Relaxed structures from a DFT study of these cases:
- an O vacancy with added H near the interface of amorphous HfO2 on amorphous InGaZnO4
- an O vacancy near the interface of amorphous HfO2 on amorphous InGaZnO4

They can include metastable forms and reference structures, such as a clean host or a free molecule. Learned potentials proposed many of the starting structures, and made any amorphous part.

A periodic cell (Ga20HHf40In20O159Zn20, charge +2, net moment 1 μB), relaxed in r2SCAN:
260
Lattice="11 0 0 0 11 0 0 0 26.3517" pbc="T T T"
O 7.878 1.042 0.048
O 6.057 8.406 0.094
In 1.71 9.343 0.237
O 4.362 5.719 0.445
O 5.172 0.104 0.479
Ga 0.86 4.365 0.72
O 3.429 8.296 0.677
In 9.513 2.181 0.897
O 10.363 5.62 0.862
Zn 5.233 2.041 1.009
O 0.198 7.99 1.13
O 7.617 9.798 1.536
Zn 6.972 7.527 1.596
O 7.169 5.455 1.699
In 4.835 9.6 1.843
In 1.885 1.076 1.924
In 9.689 9.594 1.87
O 0.745 10.321 1.865
O 0.761 2.876 1.988
O 1.826 5.401 1.995
Zn 7.26 0.613 2.09
O 3.663 2.193 2.213
Ga 8.992 5.542 2.217
In 3.623 6.635 2.193
O 8.776 7.486 2.315
O 6.628 2.449 2.358
Ga 0.649 6.814 2.493
O 9.226 3.695 2.62
O 9.248 0.884 2.653
O 5.345 7.776 2.78
Zn 2.948 3.816 2.897
Zn 6.183 4.233 2.92
O 3.204 10.49 2.853
O 1.99 7.857 3.159
O 5.849 10.889 3.44
O 4.504 4.945 3.489
O 10.447 5.966 3.641
Ga 1.621 9.654 3.583
Zn 4.243 0.986 3.726
Zn 8.161 2.496 3.848
In 0.099 3.886 3.775
O 10.325 9.331 3.948
O 1.215 0.682 4.093
In 9.105 7.64 4.521
In 10.189 0.42 4.598
O 1.988 4.022 4.592
O 7.643 6.022 4.553
In 5.782 7.191 4.733
Ga 6.827 10.41 4.896
O 6.774 3.31 5.026
O 3.678 6.885 5.033
O 7.267 8.674 5.024
O 10.133 2.704 5.168
O 8.175 0.707 5.255
O 3.761 1.788 5.413
In 3.627 4.853 5.549
O 2.071 9.515 5.45
Ga 7.253 4.84 5.913
In 2.026 0.697 6.073
Zn 5.468 2.193 6.064
Ga 3.022 8.118 6.174
O 6.007 0.142 6.402
O 5.622 5.62 6.373
O 9.915 7.597 6.479
O 10.975 10.851 6.525
Zn 0.359 8.91 6.737
O 4.758 8.591 6.773
Ga 10.588 3.158 6.893
Ga 7.789 1.055 7.102
O 0.101 4.861 7.343
O 8.354 4.946 7.39
O 1.814 7.598 7.453
Ga 4.873 10.247 7.549
O 0.99 2.048 7.554
O 3.171 4.498 7.589
Ga 9.76 6.154 7.556
O 6.504 2.318 7.715
Zn 5.681 7.098 7.675
O 9.216 2.257 7.8
O 3.139 10.866 7.756
Zn 1.707 5.784 8.057
O 8.536 10.717 8.136
In 10.483 0.566 8.491
Zn 2.17 2.882 8.748
O 7.269 7.404 8.731
O 0.568 9.632 8.856
In 7.795 3.549 8.988
Ga 4.315 4.691 9.134
O 4.54 6.616 9.152
Ga 2.346 10.1 9.249
O 5.721 10.547 9.151
O 10.322 6.661 9.314
In 7.62 9.325 9.306
Zn 5.513 1.555 9.383
O 3.95 2.811 9.483
O 6.12 4.64 9.745
O 2.456 5.591 9.984
Ga 10.978 8.306 9.995
O 3.64 9.056 10.039
O 1.998 0.405 10.446
O 7.176 2.066 10.365
O 10.143 1.092 10.528
O 9.2 4.025 10.471
In 6.363 6.611 10.508
Ga 3.274 7.256 10.489
O 9.33 8.87 10.615
O 1.314 3.042 10.661
Ga 9.692 5.732 10.8
O 1.449 7.972 11.098
O 6.378 8.841 11.054
Ga 4.859 10.055 11.108
In 8.261 0.513 11.25
O 4.952 0.943 11.35
In 3.104 1.924 11.413
Ga 1.849 4.646 11.472
Zn 0.547 0.198 11.66
O 8.195 6.385 11.794
O 4.627 6.694 11.796
In 10.444 3.025 11.875
O 0.14 5.29 11.851
Zn 6.201 2.509 12.012
O 3.498 3.96 12.019
H 6.827 9.029 11.995
In 9.046 8.289 12.639
O 10.955 9.649 12.686
Ga 4.531 5.19 12.819
O 4.363 9.566 12.831
O 7.492 1.372 13.016
O 6.12 4.165 13.016
Ga 1.141 8.134 12.984
O 10.754 1.4 13.15
O 2.53 0.971 13.227
Zn 7.92 4.98 13.27
O 7.413 9.295 13.252
O 2.144 6.503 13.388
O 1.266 3.695 13.457
O 10.55 7.24 13.505
O 9.617 4.224 13.772
Zn 5.719 8.958 14.032
Hf 0.359 5.445 14.097
Zn 3.195 10.35 14.099
Zn 10.253 10.694 14.086
Hf 1.378 2 14.479
O 1.952 8.75 14.617
O 4.363 5.445 14.656
Hf 7.208 0.916 14.891
O 5.498 2.177 15.235
Hf 3.099 7.062 15.24
O 7.457 5.008 15.257
Hf 5.703 4.171 15.424
O 8.838 10.81 15.357
O 0.558 0.2 15.529
O 4.862 8.084 15.468
O 5.874 10.63 15.722
O 8.305 2.296 15.833
O 1.742 5.557 15.803
O 10.269 5.854 15.809
O 2.779 2.482 15.9
O 10.995 2.713 15.906
O 3.151 10.67 16.024
Hf 9.193 4.189 16.099
Hf 4.362 1.135 16.65
Hf 9.896 1.098 16.59
Hf 1.325 9.64 16.701
O 7.549 7.727 16.921
O 2.418 7.797 17.089
O 10.786 8.171 17.072
Hf 5.991 9.003 17.075
O 5.5 4.377 17.349
Hf 0.595 6.323 17.382
Hf 1.714 3.269 17.518
O 10.868 4.267 17.656
O 8.295 4.632 17.837
O 10.262 10.522 17.808
O 5.85 1.477 18.017
O 5.144 7.464 18.11
Hf 9.027 8.641 18.133
O 9.27 1.898 18.331
O 3.44 2.246 18.304
Hf 6.777 6.076 18.256
O 7.489 10.005 18.277
O 2.09 10.228 18.38
O 2.092 5.092 18.541
O 4.838 10.062 18.488
O 0.955 1.875 18.664
Hf 3.496 8.488 19.066
Hf 5.22 3.217 19.185
Hf 9.778 3.708 19.284
O 10.574 6.15 19.274
O 8.119 7.174 19.302
Hf 6.266 0.242 19.709
Hf 9.832 0.371 19.687
Hf 2.549 0.789 19.748
O 1.652 7.749 19.697
O 5.808 5.265 19.772
O 9.992 9.052 19.917
O 6.826 2.501 20.19
Hf 1.361 5.749 20.347
O 4.555 1.257 20.387
O 8.568 4.734 20.458
O 2.98 9.905 20.631
O 8.125 0.029 20.683
O 0.588 0.158 20.685
O 0.355 4.039 20.691
O 4.232 7.597 20.71
O 9.711 2.151 20.786
O 4.142 3.807 20.799
Hf 9.257 6.597 20.951
Hf 0.782 9.087 21.075
O 2.261 2.022 21.378
O 5.984 9.93 21.435
Hf 4.642 5.703 21.618
O 0.141 7.022 21.74
Hf 7.519 3.565 21.784
Hf 0.382 2.272 21.913
O 7.961 7.808 21.882
O 2.509 5.891 21.975
Hf 4.119 2.328 22.34
O 6.489 5.214 22.311
Hf 4.183 9.213 22.291
Hf 7.904 9.767 22.349
O 10.09 9.576 22.533
O 2.086 8.656 22.614
O 4.011 0.221 22.846
O 8.926 5.552 22.817
O 6.151 2.424 22.882
O 5.089 7.389 23.116
O 4.14 4.287 23.219
O 8.704 2.892 23.283
O 0.602 0.837 23.462
O 0.408 3.431 23.537
Hf 1.529 6.929 23.456
Hf 7.231 6.732 23.575
O 8.5 0.126 23.951
O 7.247 8.785 24.08
O 3.254 2.125 24.305
Hf 9.673 4.426 24.381
Hf 10.377 10.434 24.367
O 3.953 9.269 24.519
O 6.104 0.315 24.576
Hf 7.299 1.992 24.595
O 0.075 6.03 24.591
O 2.949 6.329 24.701
Hf 4.11 0.246 24.883
O 5.888 5.843 24.907
O 0.596 8.642 24.884
Hf 1.192 2.064 25.026
Hf 3.987 4.349 25.189
O 8.498 6.353 25.217
Hf 4.571 7.42 25.336
O 8.224 3.607 25.643
O 5.56 3.072 25.737
Hf 7.255 10.025 25.783
O 10.773 0.802 25.918
O 10.734 3.342 25.934
Hf 10.15 7.298 25.863
O 9.278 9.264 25.89
O 2.247 3.701 26.019
O 2.368 0.408 26.126
Zn 6.818 4.812 26.27

A periodic cell (Ga20HHf40In20O159Zn20, charge +2, net moment 1 μB), relaxed in r2SCAN:
260
Lattice="11 0 0 0 11 0 0 0 26.3517" pbc="T T T"
O 7.89 1.059 0.049
O 6.069 8.419 0.072
In 1.727 9.354 0.224
O 4.37 5.736 0.444
O 5.197 0.106 0.469
Ga 0.863 4.372 0.718
O 3.443 8.307 0.678
In 9.542 2.174 0.907
O 10.369 5.62 0.862
Zn 5.252 2.039 1
O 0.223 7.993 1.117
O 7.633 9.791 1.525
Zn 7.009 7.547 1.566
O 7.2 5.467 1.665
In 4.856 9.6 1.832
In 1.904 1.075 1.925
In 9.711 9.604 1.859
O 0.767 10.324 1.854
O 0.769 2.874 1.985
O 1.846 5.407 1.979
Zn 7.283 0.608 2.077
O 3.683 2.187 2.201
Ga 9.007 5.534 2.233
In 3.64 6.646 2.205
O 8.808 7.486 2.296
O 6.64 2.438 2.373
Ga 0.667 6.814 2.479
O 9.276 0.857 2.634
O 9.233 3.682 2.642
Zn 6.195 4.239 2.818
O 5.385 7.771 2.753
O 3.227 10.484 2.843
Zn 2.958 3.819 2.853
O 2.002 7.857 3.156
O 4.542 4.918 3.443
O 5.869 10.878 3.415
O 10.477 5.957 3.632
Ga 1.643 9.653 3.58
Zn 4.266 0.981 3.719
In 0.122 3.876 3.788
Zn 8.152 2.481 3.86
O 10.364 9.317 3.93
O 1.25 0.651 4.098
O 7.716 5.973 4.502
In 9.148 7.629 4.499
In 10.216 0.404 4.586
O 2.024 4.025 4.557
In 5.843 7.16 4.691
Ga 6.852 10.381 4.857
O 3.733 6.863 4.954
O 7.307 8.649 4.999
O 6.816 3.239 5.11
O 8.194 0.676 5.221
O 10.198 2.645 5.167
O 3.776 1.76 5.408
In 3.697 4.824 5.494
O 2.117 9.483 5.452
Ga 7.312 4.815 5.882
In 2.064 0.657 6.087
Zn 5.454 2.171 6.116
Ga 3.059 8.055 6.129
O 5.693 5.626 6.298
O 6.024 0.098 6.367
O 9.949 7.558 6.455
O 0.002 10.783 6.492
Zn 0.43 8.843 6.694
O 4.778 8.535 6.765
Ga 10.636 3.064 6.905
Ga 7.769 0.993 7.068
O 0.138 4.779 7.287
O 8.388 4.902 7.386
O 1.853 7.476 7.383
O 3.318 4.489 7.505
Ga 9.825 6.089 7.497
Ga 4.936 10.184 7.543
O 1.002 1.95 7.608
Zn 5.653 7.022 7.657
O 6.477 2.213 7.783
O 9.21 2.18 7.755
O 3.222 10.849 7.771
Zn 1.784 5.633 7.963
O 8.524 10.619 8.045
In 10.445 0.432 8.442
O 7.263 7.285 8.694
O 0.677 9.579 8.806
In 7.839 3.462 8.943
Zn 2.023 2.365 9.127
Ga 4.268 4.562 9.132
O 5.832 10.4 9.132
O 4.58 6.506 9.168
O 10.418 6.605 9.236
In 7.656 9.201 9.201
Ga 2.418 10.1 9.264
Zn 5.518 1.463 9.468
O 3.886 2.737 9.574
O 6.105 4.461 9.834
Ga 0.047 8.251 9.912
O 2.482 5.481 9.969
O 3.656 9.003 10.074
O 2.033 0.506 10.352
O 10.105 0.933 10.445
O 7.228 2.012 10.389
O 9.276 3.922 10.423
In 6.393 6.464 10.469
Ga 3.278 7.18 10.451
O 9.386 8.89 10.459
Ga 9.763 5.65 10.684
O 1.275 2.923 10.898
O 1.466 7.914 11.072
O 6.457 8.769 11.078
Ga 4.901 9.931 11.158
O 4.931 0.761 11.259
In 8.3 0.522 11.383
Ga 1.851 4.585 11.474
O 8.297 6.371 11.536
Zn 0.561 0.305 11.614
In 3.241 1.886 11.596
O 0.166 5.288 11.845
O 4.628 6.716 11.779
Zn 6.607 3.022 11.885
H 6.725 8.472 11.99
In 10.363 3.161 12.099
O 3.472 3.955 12.163
In 9.061 8.332 12.454
O 10.979 9.69 12.61
Ga 4.497 5.261 12.862
O 4.496 9.531 12.931
O 7.359 1.501 13.007
Ga 1.134 8.161 12.958
O 10.65 1.399 13.125
O 6.194 4.44 13.061
O 2.468 0.911 13.282
O 2.13 6.533 13.415
O 10.527 7.289 13.444
Zn 7.874 5.695 13.494
O 7.346 7.805 13.453
O 1.129 3.692 13.581
O 9.483 4.435 13.798
Zn 5.688 8.469 13.944
Zn 10.163 10.667 14.021
Hf 0.326 5.522 14.121
Zn 3.273 10.311 14.166
Hf 1.292 1.958 14.543
O 1.912 8.787 14.613
O 4.349 5.55 14.698
Hf 7.034 1.078 14.887
O 8.663 10.884 15.206
O 5.348 2.297 15.25
Hf 3.025 7.114 15.285
O 7.415 5.182 15.4
O 0.412 0.195 15.501
Hf 5.692 4.276 15.45
O 4.754 8.174 15.545
O 8.148 2.4 15.844
O 1.701 5.608 15.833
O 10.239 5.928 15.833
O 5.779 10.77 15.792
O 2.654 2.495 15.948
O 10.825 2.694 15.875
Hf 9.157 4.256 16.107
O 3.044 10.738 16.053
Hf 9.727 1.112 16.527
Hf 4.304 1.172 16.696
Hf 1.245 9.701 16.73
O 7.49 7.812 16.938
O 2.343 7.86 17.12
O 10.726 8.215 17.1
Hf 5.934 9.101 17.08
O 5.452 4.457 17.37
Hf 0.558 6.379 17.415
Hf 1.692 3.321 17.579
O 10.853 4.301 17.631
O 10.193 10.573 17.761
O 8.284 4.677 17.869
O 5.821 1.563 18.031
O 5.116 7.558 18.144
Hf 8.972 8.698 18.143
Hf 6.753 6.145 18.236
O 9.237 1.942 18.301
O 3.412 2.303 18.341
O 7.439 10.084 18.286
O 1.998 10.289 18.414
O 4.76 10.171 18.468
O 2.078 5.139 18.565
O 0.92 1.954 18.747
Hf 3.458 8.55 19.081
Hf 5.207 3.286 19.195
Hf 9.766 3.745 19.275
O 10.556 6.166 19.287
O 8.114 7.211 19.302
Hf 6.258 0.321 19.722
Hf 9.83 0.427 19.665
O 1.625 7.788 19.712
Hf 2.531 0.839 19.78
O 5.795 5.334 19.77
O 9.979 9.134 19.903
O 6.807 2.544 20.201
O 4.539 1.308 20.41
Hf 1.349 5.789 20.375
O 8.557 4.759 20.464
O 2.963 9.956 20.64
O 8.126 0.085 20.681
O 0.564 0.213 20.713
O 0.336 4.085 20.713
O 4.207 7.652 20.721
O 9.69 2.199 20.767
O 4.129 3.859 20.808
Hf 9.243 6.61 20.957
Hf 0.754 9.136 21.086
O 2.251 2.067 21.407
O 5.981 9.973 21.427
Hf 4.639 5.753 21.622
O 0.123 7.057 21.748
Hf 7.522 3.597 21.793
Hf 0.359 2.304 21.912
O 7.955 7.836 21.875
O 2.506 5.936 21.989
Hf 4.117 2.371 22.349
O 6.486 5.248 22.306
Hf 4.175 9.248 22.293
Hf 7.903 9.799 22.334
O 10.09 9.593 22.532
O 2.075 8.697 22.613
O 4.011 0.254 22.85
O 8.916 5.571 22.825
O 6.155 2.459 22.893
O 5.09 7.423 23.114
O 4.14 4.324 23.226
O 8.724 2.902 23.27
O 0.596 0.861 23.463
O 0.414 3.453 23.544
Hf 1.521 6.973 23.47
Hf 7.229 6.762 23.575
O 8.509 0.151 23.946
O 7.258 8.816 24.067
O 3.264 2.153 24.313
Hf 9.684 4.437 24.378
Hf 10.38 10.452 24.367
O 3.947 9.294 24.521
O 6.114 0.335 24.566
Hf 7.316 2.006 24.588
O 0.068 6.05 24.589
O 2.938 6.36 24.709
Hf 4.121 0.271 24.881
O 5.881 5.865 24.894
O 0.599 8.654 24.88
Hf 1.201 2.077 25.025
Hf 3.994 4.366 25.196
O 8.488 6.38 25.226
Hf 4.566 7.439 25.336
O 8.23 3.623 25.624
O 5.567 3.09 25.743
Hf 7.26 10.042 25.775
O 10.788 0.806 25.922
O 10.736 3.345 25.934
Hf 10.148 7.309 25.87
O 9.287 9.279 25.884
O 2.25 3.717 26.018
O 2.381 0.424 26.121
Zn 6.843 4.845 26.233

A periodic cell (Ga20HHf40In20O159Zn20, charge +3), relaxed in r2SCAN:
260
Lattice="11 0 0 0 11 0 0 0 26.3517" pbc="T T T"
O 7.927 1.01 0.066
O 6.096 8.392 0.064
In 1.739 9.32 0.228
O 4.405 5.699 0.439
O 5.186 0.11 0.502
Ga 0.911 4.342 0.711
O 3.468 8.283 0.665
O 10.403 5.59 0.847
In 9.577 2.159 0.894
Zn 5.242 2.037 1.009
O 0.24 7.962 1.115
O 7.65 9.769 1.528
O 7.223 5.468 1.636
Zn 7.019 7.54 1.575
In 4.856 9.596 1.846
In 1.919 1.067 1.913
In 9.727 9.575 1.855
O 0.779 10.307 1.858
O 0.764 2.854 1.977
O 1.862 5.377 2.002
Zn 7.283 0.604 2.067
O 3.679 2.207 2.221
Ga 9.032 5.532 2.21
In 3.644 6.635 2.164
O 8.819 7.475 2.308
O 6.605 2.453 2.413
Ga 0.687 6.801 2.492
O 9.259 0.88 2.642
O 9.239 3.686 2.626
O 5.378 7.764 2.747
Zn 6.155 4.282 2.755
Zn 2.994 3.823 2.943
O 3.231 10.492 2.862
O 2.024 7.852 3.154
O 5.885 10.883 3.434
O 4.551 4.979 3.503
O 10.481 5.956 3.635
Ga 1.644 9.65 3.578
Zn 4.288 0.994 3.72
Zn 8.124 2.529 3.833
In 0.133 3.879 3.762
O 10.35 9.335 3.938
O 1.23 0.7 4.076
O 7.673 6.003 4.505
In 9.122 7.645 4.5
In 10.199 0.439 4.566
O 2.017 4.054 4.621
In 5.806 7.166 4.688
Ga 6.843 10.401 4.902
O 7.267 8.659 5.026
O 3.714 6.926 5.062
O 10.213 2.727 5.197
O 6.881 3.235 5.196
O 8.196 0.688 5.254
O 3.781 1.802 5.401
O 2.071 9.534 5.451
In 3.646 4.898 5.589
Ga 7.287 4.865 5.892
In 2.024 0.751 6.049
Zn 5.449 2.232 6.109
Ga 3.031 8.152 6.195
O 6.024 0.166 6.413
O 5.655 5.641 6.355
O 9.928 7.634 6.455
O 10.979 10.865 6.494
Zn 0.387 8.924 6.7
O 4.73 8.651 6.848
Ga 10.645 3.22 6.91
Ga 7.755 1.098 7.065
O 8.332 5.049 7.412
O 0.059 4.913 7.503
O 1.809 7.614 7.457
O 1.005 2.084 7.591
O 3.235 4.59 7.63
Ga 9.746 6.255 7.597
Ga 4.857 10.323 7.566
O 9.194 2.319 7.74
Zn 5.624 7.106 7.653
O 3.129 10.944 7.735
O 6.452 2.307 7.819
Zn 1.731 5.79 8.079
O 8.465 10.805 8.181
In 10.44 0.582 8.401
O 7.219 7.482 8.662
In 7.809 3.569 8.871
O 0.554 9.73 8.891
Zn 2.088 2.577 9.053
Ga 4.226 4.717 9.246
O 4.558 6.63 9.232
Ga 2.33 10.213 9.24
O 5.671 10.643 9.207
In 7.531 9.387 9.28
O 10.184 6.88 9.356
Zn 5.533 1.665 9.543
O 3.937 2.871 9.653
O 6.132 4.643 9.926
O 3.589 9.088 9.977
O 2.461 5.65 10.09
Ga 10.853 8.513 10.079
O 2.095 0.672 10.309
O 10.239 1.165 10.393
O 7.227 2.157 10.521
O 8.996 4.077 10.544
In 6.318 6.762 10.486
Ga 3.205 7.333 10.508
O 9.209 9.283 10.68
O 1.367 3.229 10.829
Ga 9.588 5.806 10.755
Ga 4.915 9.982 11.012
O 1.362 8.045 11.069
O 6.477 8.913 11.121
O 4.859 0.899 11.421
In 8.504 0.811 11.489
Zn 0.657 0.347 11.627
In 3.107 2.103 11.637
Zn 6.958 3.76 11.598
O 8.115 6.512 11.55
Ga 1.826 4.942 11.72
In 10.498 3.136 11.782
O 10.958 5.32 11.846
O 4.602 6.817 11.935
H 5.643 0.923 12.06
O 3.419 4.065 12.264
In 8.623 8.339 12.491
O 10.994 9.797 12.56
O 4.239 9.6 12.697
O 6.96 0.55 12.842
O 9.995 1.448 12.944
Ga 0.972 8.178 12.925
Ga 4.568 5.256 12.966
O 2.007 1.04 13.12
O 6.256 4.491 13.185
O 1.958 6.385 13.183
O 10.321 7.405 13.409
Zn 5.447 8.32 13.384
O 0.714 3.678 13.583
O 7.227 7.819 13.865
Zn 3.015 10.422 13.855
Zn 10.01 10.634 13.925
O 9.148 4.659 13.951
Zn 7.629 5.919 14.039
Hf 10.984 5.582 14.12
O 1.904 8.67 14.487
Hf 0.893 1.99 14.646
Hf 6.805 0.903 14.779
O 4.26 5.311 14.786
Hf 2.984 6.996 15.143
O 8.534 10.886 15.128
O 4.761 7.987 15.211
O 0.311 0.017 15.344
O 5.004 1.91 15.392
O 7.441 2.715 15.36
Hf 5.64 3.887 15.516
O 1.526 5.681 15.64
O 10.148 2.343 15.704
O 3.006 10.785 15.704
O 7.124 5.266 15.87
O 5.856 10.516 15.868
O 2.087 2.627 15.99
Hf 8.973 4.037 16.038
O 10.061 5.805 15.98
Hf 1.482 9.717 16.643
Hf 9.705 0.551 16.678
Hf 5.968 8.637 16.692
O 7.649 7.709 16.932
Hf 4.401 0.576 16.991
O 2.498 7.847 17.007
O 10.867 8.174 17.011
Hf 0.573 6.266 17.331
O 5.342 4.144 17.412
O 10.991 4.077 17.568
Hf 1.888 3.302 17.818
O 0.115 10.706 17.844
O 8.328 4.322 17.932
O 5.148 7.247 17.907
O 8.583 10.223 17.976
O 5.988 1.337 18.109
Hf 6.82 5.851 18.068
O 2.77 10.411 18.132
Hf 9.207 8.335 18.169
O 9.324 1.709 18.271
O 3.534 2.087 18.298
O 5.268 9.837 18.368
O 2.144 5.232 18.512
O 1.05 2.03 19.044
Hf 3.653 8.4 19.005
Hf 5.311 3.098 19.207
Hf 9.878 3.472 19.193
O 10.577 6.234 19.173
O 8.091 6.97 19.271
Hf 9.914 0.189 19.625
O 1.752 7.795 19.648
O 5.92 5.1 19.701
Hf 6.319 0.228 19.829
Hf 2.597 0.744 19.829
O 10.105 8.997 19.882
O 6.902 2.359 20.273
Hf 1.37 5.8 20.335
O 4.619 1.182 20.437
O 8.733 4.54 20.453
O 0.724 0.017 20.647
O 4.359 7.496 20.622
O 3.126 9.831 20.567
O 8.175 10.86 20.628
O 9.807 1.971 20.745
O 0.396 4.072 20.669
O 4.178 3.733 20.778
Hf 9.259 6.436 20.914
Hf 0.85 9.019 21.084
O 2.348 1.961 21.482
Hf 4.703 5.624 21.547
O 6.04 9.872 21.485
O 0.164 6.967 21.693
Hf 7.596 3.522 21.791
Hf 0.449 2.274 21.866
O 2.563 5.868 21.926
O 8.042 7.731 21.856
O 6.539 5.179 22.259
Hf 4.244 9.17 22.294
Hf 4.185 2.3 22.385
Hf 7.991 9.681 22.35
O 10.148 9.53 22.521
O 2.158 8.592 22.598
O 8.94 5.459 22.801
O 4.063 0.173 22.863
O 6.215 2.395 22.92
O 5.134 7.355 23.092
O 4.191 4.261 23.205
O 8.783 2.821 23.273
O 0.632 0.824 23.433
Hf 1.589 6.868 23.446
O 0.468 3.415 23.509
Hf 7.267 6.685 23.552
O 8.548 0.068 23.955
O 7.317 8.721 24.07
O 3.332 2.098 24.334
Hf 9.736 4.374 24.365
Hf 10.441 10.41 24.351
O 3.994 9.227 24.514
O 6.155 0.269 24.599
Hf 7.368 1.939 24.594
O 0.115 5.998 24.563
O 2.995 6.289 24.69
Hf 4.16 0.201 24.898
O 5.923 5.804 24.881
O 0.646 8.607 24.864
Hf 1.244 2.039 25
Hf 4.045 4.318 25.184
O 8.544 6.313 25.193
Hf 4.618 7.391 25.324
O 8.291 3.557 25.63
O 5.62 3.063 25.755
Hf 10.195 7.263 25.844
Hf 7.323 9.981 25.771
O 10.825 0.776 25.899
O 10.796 3.31 25.915
O 9.337 9.232 25.888
O 2.296 3.679 26.012
O 2.404 0.378 26.116
Zn 6.907 4.793 26.213
